Relaxed crystal structures

MnGeBO5 (Cmme), relaxed in r2SCAN+U:
{"group": "Cmme", "cell": {"a": 8.202, "b": 8.449, "c": 4.411}, "sites": [["Mn", "4c", 0, 0, 0], ["Ge", "4g", 0, 0.25, 0.4321], ["B", "4b", 0.25, 0, 0.5], ["O", "4g", 0, 0.25, 0.8209], ["O", "16o", 0.1489, 0.0963, 0.2953]]}

MnGeBO5 (P21/c), relaxed in r2SCAN+U:
{"group": "P2_1/c", "cell": {"a": 9.594, "b": 4.83, "c": 7.011, "beta": 115.95}, "sites": [["Mn", "4e", 0.6598, 0.2354, 0.7961], ["Ge", "4e", 0.0517, 0.2427, 0.1276], ["B", "4e", 0.3512, 0.2735, 0.9615], ["O", "4e", 0.3468, 0.5608, 0.9595], ["O", "4e", 0.4515, 0.1313, 0.1353], ["O", "4e", 0.2522, 0.1244, 0.7874], ["O", "4e", 0.1352, 0.9251, 0.0552], ["O", "4e", 0.0437, 0.4232, 0.868]]}

MnGeBO5 (Pnnm), relaxed in r2SCAN+U:
{"group": "Pnnm", "cell": {"a": 7.708, "b": 7.68, "c": 5.585}, "sites": [["Ge", "4e", 0, 0, 0.2455], ["Mn", "4g", 0.3657, 0.134, 0.5], ["B", "4g", 0.2295, 0.2512, 0], ["O", "4g", 0.3997, 0.3725, 0.5], ["O", "4g", 0.4106, 0.3603, 0], ["O", "4g", 0.1094, 0.3936, 0], ["O", "8h", 0.2078, 0.1461, 0.2178]]}

MnGeBO5 (P-1), relaxed in r2SCAN+U:
{"group": "P-1", "cell": {"a": 7.099, "b": 7.588, "c": 5.728, "alpha": 90.31, "beta": 94.7, "gamma": 104.56}, "sites": [["Ge", "2i", 0.3401, 0.7128, 0.4851], ["Ge", "2i", 0.3306, 0.7103, 0.98], ["Mn", "2i", 0.1442, 0.378, 0.7046], ["Mn", "2i", 0.1405, 0.9649, 0.213], ["B", "2i", 0.3011, 0.051, 0.731], ["B", "2i", 0.2953, 0.3491, 0.2226], ["O", "2i", 0.1319, 0.1969, 0.1965], ["O", "2i", 0.1459, 0.7065, 0.2194], ["O", "2i", 0.2994, 0.4622, 1.0167], ["O", "2i", 0.3, 0.9476, 0.945], ["O", "2i", 0.134, 0.1305, 0.7062], ["O", "2i", 0.1543, 0.6282, 0.7074], ["O", "2i", 0.3002, 0.4581, 0.4379], ["O", "2i", 0.3056, 0.9462, 0.5229], ["O", "2i", 0.4841, 0.275, 0.2458], ["O", "2i", 0.488, 0.2179, 0.7516]]}

MnGeBO5 (P21/c), relaxed in r2SCAN+U:
{"group": "P2_1/n", "cell": {"a": 12.259, "b": 4.645, "c": 5.432, "beta": 108.27}, "sites": [["Mn", "4e", 0.1469, 0.2738, 0.781], ["Ge", "4e", 0.8478, 0.2524, 0.7213], ["B", "4e", 0.0038, 0.247, 0.2363], ["O", "4e", 0.0063, 0.5462, 0.2536], ["O", "4e", 0.0882, 0.0869, 0.4063], ["O", "4e", 0.9136, 0.1117, 0.0585], ["O", "4e", 0.2075, 0.6144, 0.614], ["O", "4e", 0.7944, 0.5713, 0.8625]]}

MnGeBO5 (P21/c), relaxed in r2SCAN+U:
{"group": "P2_1/c", "cell": {"a": 19.226, "b": 4.817, "c": 6.993, "beta": 115.75}, "sites": [["Ge", "4e", 0.1225, 0.2427, 0.0455], ["Ge", "4e", 0.0685, 0.7515, 0.7885], ["Mn", "4e", 0.2656, 0.7634, 0.1218], ["Mn", "4e", 0.4238, 0.247, 0.7123], ["B", "4e", 0.2708, 0.2726, 0.8784], ["B", "4e", 0.4212, 0.7288, 0.9569], ["O", "4e", 0.1626, 0.923, 0.9725], ["O", "4e", 0.0282, 0.0773, 0.8584], ["O", "4e", 0.119, 0.4221, 0.7869], ["O", "4e", 0.0744, 0.579, 0.052], ["O", "4e", 0.2693, 0.5601, 0.8771], ["O", "4e", 0.32, 0.1287, 0.052], ["O", "4e", 0.2218, 0.1235, 0.7039], ["O", "4e", 0.4231, 0.4404, 0.9603], ["O", "4e", 0.3704, 0.8699, 0.7826], ["O", "4e", 0.4717, 0.8755, 0.1292]]}

GeO2 (Pbcn), relaxed in r2SCAN+U:
{"group": "Pbcn", "cell": {"a": 4.31, "b": 5.326, "c": 4.77}, "sites": [["Ge", "4c", 0, 0.1579, 0.25], ["O", "8d", 0.2681, 0.3867, 0.4207]]}

MnGeBO5 (P-1), relaxed in r2SCAN+U:
{"group": "P-1", "cell": {"a": 29.943, "b": 4.565, "c": 5.38, "alpha": 90.76, "beta": 87.99, "gamma": 87.33}, "sites": [["Mn", "2i", 0.0607, 0.2067, 0.6636], ["Mn", "2i", 0.0608, 0.7063, 0.1632], ["Mn", "2i", 0.1825, 0.1139, 0.4866], ["Mn", "2i", 0.1826, 0.6173, 0.9901], ["Mn", "2i", 0.3015, 0.0695, 0.3013], ["Ge", "2i", 0.303, 0.547, 0.7993], ["Ge", "2i", 0.3818, 0.0342, 0.5774], ["Ge", "2i", 0.3815, 0.5465, 0.0788], ["Ge", "2i", 0.4605, 0.0152, 0.8594], ["Ge", "2i", 0.4604, 0.5114, 0.3603], ["B", "2i", 0.0026, 0.2441, 0.2562], ["B", "2i", 0.1189, 0.1681, 0.071], ["B", "2i", 0.1243, 0.6561, 0.5826], ["B", "2i", 0.2445, 0.0728, 0.8985], ["B", "2i", 0.2406, 0.5762, 0.4082], ["O", "2i", 0.0049, 0.5421, 0.2459], ["O", "2i", 0.0371, 0.0749, 0.3533], ["O", "2i", 0.9655, 0.1173, 0.1678], ["O", "2i", 0.1165, 0.8701, 0.0798], ["O", "2i", 0.1558, 0.2948, 0.1616], ["O", "2i", 0.0845, 0.3377, 0.9736], ["O", "2i", 0.1266, 0.9546, 0.5691], ["O", "2i", 0.1586, 0.4873, 0.6797], ["O", "2i", 0.0869, 0.5311, 0.4954], ["O", "2i", 0.2474, 0.3697, 0.8816], ["O", "2i", 0.278, 0.8971, -0.0036], ["O", "2i", 0.2061, 0.9505, 0.822], ["O", "2i", 0.2396, 0.275, 0.3903], ["O", "2i", 0.2743, 0.7103, 0.5235], ["O", "2i", 0.2068, 0.7429, 0.303], ["O", "2i", 0.3257, 0.3966, 0.0836], ["O", "2i", 0.3248, 0.2291, 0.5937], ["O", "2i", 0.3585, 0.8609, 0.2979], ["O", "2i", 0.3575, 0.7319, 0.7889], ["O", "2i", 0.4047, 0.3457, 0.3613], ["O", "2i", 0.4048, 0.2165, 0.861], ["O", "2i", 0.4372, 0.8338, 0.5781], ["O", "2i", 0.4371, 0.7065, 0.0775], ["O", "2i", 0.4842, 0.3195, 0.6415], ["O", "2i", 0.4841, 0.1912, 0.1418]]}

MnGeBO5 (P21/c), relaxed in r2SCAN+U:
{"group": "P2_1/a", "cell": {"a": 9.248, "b": 11.72, "c": 2.94, "beta": 92.82}, "sites": [["Mn", "4e", 0.4978, 0.2903, 0.9371], ["Ge", "4e", 0.2341, 0.3936, 0.4427], ["B", "4e", 0.2642, 0.1339, 0.4816], ["O", "4e", 0.1171, 0.1421, 0.4048], ["O", "4e", 0.3435, 0.2365, 0.4813], ["O", "4e", 0.3351, 0.037, 0.5825], ["O", "4e", 0.1168, 0.3425, 0.9336], ["O", "4e", 0.3646, 0.4148, 0.9579]]}

MnGeBO5 (Pnma), relaxed in r2SCAN+U:
{"group": "Pbnm", "cell": {"a": 7.357, "b": 8.138, "c": 5.505}, "sites": [["Mn", "4a", 0, 0, 0], ["Ge", "4c", 0.11, 0.3641, 0.25], ["B", "4c", 0.1645, 0.3566, 0.75], ["O", "4c", 0.3661, 0.3935, 0.75], ["O", "4c", 0.3243, 0.4672, 0.25], ["O", "4c", 0.4198, 0.0155, 0.75], ["O", "8d", 0.1211, 0.2576, 0.5313]]}

MnGeBO5 (Pnnm), relaxed in r2SCAN+U:
{"group": "Pnnm", "cell": {"a": 7.715, "b": 7.926, "c": 5.445}, "sites": [["Mn", "4e", 0, 0, 0.2488], ["Ge", "4g", 0.3732, 0.1411, 0.5], ["B", "4g", 0.2618, 0.2562, 0], ["O", "4g", 0.4089, 0.3666, 0.5], ["O", "4g", 0.4175, 0.3551, 0], ["O", "4g", 0.1107, 0.3942, 0], ["O", "8h", 0.2472, 0.1493, 0.2218]]}

MnGeBO5 (P21/m), relaxed in r2SCAN+U:
{"group": "P2_1/m", "cell": {"a": 6.954, "b": 5.514, "c": 8.327, "beta": 107.34}, "sites": [["Mn", "4f", 0.1643, 0.0033, 0.2947], ["Ge", "2e", 0.3565, 0.25, 0.6233], ["Ge", "2e", 0.655, 0.25, 0.9749], ["B", "2e", 0.212, 0.25, 0.9362], ["B", "2e", 0.7749, 0.25, 0.3219], ["O", "2e", 0.0251, 0.25, 0.7926], ["O", "2e", 0.3517, 0.25, 0.394], ["O", "2e", 0.3841, 0.25, 0.8587], ["O", "2e", 0.6133, 0.25, 0.1707], ["O", "2e", 0.6322, 0.25, 0.7058], ["O", "2e", 0.9715, 0.25, 0.2752], ["O", "4f", 0.2221, 0.0313, 0.0399], ["O", "4f", 0.226, 0.5329, 0.5739]]}

MnGeBO5 (P21/c), relaxed in r2SCAN+U:
{"group": "P2_1/c", "cell": {"a": 5.126, "b": 7.882, "c": 9.849, "beta": 113.93}, "sites": [["Mn", "4e", 0.1986, 0.0353, 0.4225], ["Ge", "4e", 0.42, 0.6319, 0.4036], ["B", "4e", 0.1637, 0.2434, 0.1912], ["O", "4e", 0.0316, 0.685, 0.2538], ["O", "4e", 0.1062, 0.1124, 0.6054], ["O", "4e", 0.2713, 0.0641, 0.9261], ["O", "4e", 0.4018, 0.1475, 0.2187], ["O", "4e", 0.4491, 0.655, 0.981]]}
